Relaxed crystal structures

MgCu5 (R32), relaxed in r2SCAN:
{"group": "R32", "cell": {"a": 4.505, "c": 12.682}, "sites": [["Mg", "3a", 0, 0, 0], ["Cu", "6c", 0, 0, 0.3301], ["Cu", "9e", 0.3226, 0, 0.5]]}

MgCu5 (R32), relaxed in MS2:
{"group": "R32", "cell": {"a": 4.488, "c": 12.649}, "sites": [["Mg", "3a", 0, 0, 0], ["Cu", "6c", 0, 0, 0.3302], ["Cu", "9e", 0.3225, 0, 0.5]]}
